Relaxed surfaces of Sr3Pd3In (Cmcm)

Miller indices refer to the conventional cell with roughly a = 4.5 Å, b = 11.5 Å, c = 14.7 Å. A slab's termination, or an adsorbate's site, needn't be the most stable one. Unless it was free, the lattice is the bulk crystal's, which may come from another functional.

A (010) slab with OH added as an adsorbate (1 H, 8 In, 1 O, 24 Pd and 24 Sr atoms), relaxed in RPBE with the first 40 atoms held:
58
Lattice="9.1258 0 0 0 14.9524 0 0 0 27.9184" pbc="T T F"
Sr 0 1.665 6.722
Sr 4.563 1.665 6.722
Sr 0 5.811 6.722
Sr 4.563 5.811 6.722
Pd 2.281 3.738 7.633
Pd 6.844 3.738 7.633
Pd 2.281 1.287 9
Pd 6.844 1.287 9
Pd 2.281 6.189 9
Pd 6.844 6.189 9
In 0 7.552 9.771
In 4.563 7.552 9.771
Sr 0 11.214 9.817
Sr 4.563 11.214 9.817
In 0 14.877 9.771
In 4.563 14.877 9.771
Sr 0 3.738 9.876
Sr 4.563 3.738 9.876
Pd 2.281 8.799 10.709
Pd 6.844 8.799 10.709
Pd 2.281 13.629 10.709
Pd 6.844 13.629 10.709
Pd 2.281 11.214 12.121
Pd 6.844 11.214 12.121
Sr 2.281 1.573 12.327
Sr 6.844 1.573 12.327
Sr 2.281 5.903 12.327
Sr 6.844 5.903 12.327
Sr 0 9.049 13.092
Sr 4.563 9.049 13.092
Sr 0 13.379 13.092
Sr 4.563 13.379 13.092
Pd 0 3.738 13.298
Pd 4.563 3.738 13.298
Pd 0 1.323 14.709
Pd 4.563 1.323 14.709
Pd 0 6.153 14.709
Pd 4.563 6.153 14.709
Sr 2.281 3.738 15.601
Sr 6.844 3.738 15.601
Sr 2.332 11.168 15.574
Sr 6.794 11.168 15.574
In 2.301 0.085 15.67
In 6.825 0.085 15.67
In 2.297 7.391 15.697
In 6.829 7.391 15.698
Pd 0 8.823 16.276
Pd 4.563 13.603 16.428
Pd 0 13.73 16.412
Pd 4.563 8.753 16.51
Pd 0 11.277 17.651
Pd 4.563 11.181 17.861
Sr 2.29 13.256 18.699
Sr 6.835 13.256 18.7
Sr 1.944 9.011 18.88
Sr 7.182 9.011 18.88
O 0 8.242 20.116
H 0 7.678 20.904

A (010) slab (8 In, 24 Pd and 24 Sr atoms), relaxed in RPBE with the first 40 atoms held:
56
Lattice="9.1258 0 0 0 14.9524 0 0 0 27.9184" pbc="T T F"
Sr 0 1.665 6.722
Sr 4.563 1.665 6.722
Sr 0 5.811 6.722
Sr 4.563 5.811 6.722
Pd 2.281 3.738 7.633
Pd 6.844 3.738 7.633
Pd 2.281 1.287 9
Pd 6.844 1.287 9
Pd 2.281 6.189 9
Pd 6.844 6.189 9
In 0 7.552 9.771
In 4.563 7.552 9.771
Sr 0 11.214 9.817
Sr 4.563 11.214 9.817
In 0 14.877 9.771
In 4.563 14.877 9.771
Sr 0 3.738 9.876
Sr 4.563 3.738 9.876
Pd 2.281 8.799 10.709
Pd 6.844 8.799 10.709
Pd 2.281 13.629 10.709
Pd 6.844 13.629 10.709
Pd 2.281 11.214 12.121
Pd 6.844 11.214 12.121
Sr 2.281 1.573 12.327
Sr 6.844 1.573 12.327
Sr 2.281 5.903 12.327
Sr 6.844 5.903 12.327
Sr 0 9.049 13.092
Sr 4.563 9.049 13.092
Sr 0 13.379 13.092
Sr 4.563 13.379 13.092
Pd 0 3.738 13.298
Pd 4.563 3.738 13.298
Pd 0 1.323 14.709
Pd 4.563 1.323 14.709
Pd 0 6.153 14.709
Pd 4.563 6.153 14.709
Sr 2.281 3.738 15.601
Sr 6.844 3.738 15.601
Sr 2.281 11.213 15.552
Sr 6.845 11.213 15.552
In 2.281 0.079 15.66
In 6.844 0.079 15.66
In 2.282 7.397 15.659
In 6.844 7.397 15.659
Pd 0 8.774 16.431
Pd 4.563 8.775 16.434
Pd 0 13.651 16.43
Pd 4.563 13.65 16.428
Pd 0 11.212 17.802
Pd 4.563 11.215 17.802
Sr 2.282 9.141 18.716
Sr 6.844 9.141 18.716
Sr 2.281 13.281 18.717
Sr 6.844 13.281 18.717
